Relaxed point defects in Lu2ReRu3 (P63/mmc)

Each is one defect in a periodic cell, named by the atoms that it adds and removes. Nearby atoms may have rearranged, and its site needn't be the most stable one. Unless it was free, the lattice is the bulk crystal's, which may come from another functional.

One interstitial He atom (HeLu4Re2Ru6), relaxed in r2SCAN with the lattice free:
13
Lattice="-2.7072 -4.7086 0.0737 -8.1376 -4.6995 0.1471 0.1121 0.0654 -8.2999" pbc="T T T"
Lu -2.365 -1.43 -7.725
Ru -6.612 -3.916 -6.236
Ru -7.916 -6.357 -6.119
Ru -3.967 -3.93 -6.106
Lu -2.554 -1.647 -4.683
Re -7.978 -4.807 -4.085
Lu -5.29 -3.226 -3.633
Ru -2.607 -3.145 -2.212
Ru -6.669 -5.636 -2.051
Ru -1.297 -0.847 -2.08
Lu -5.573 -3.284 -0.591
He -3.797 -2.782 -0.011
Re -7.983 -4.931 0.065
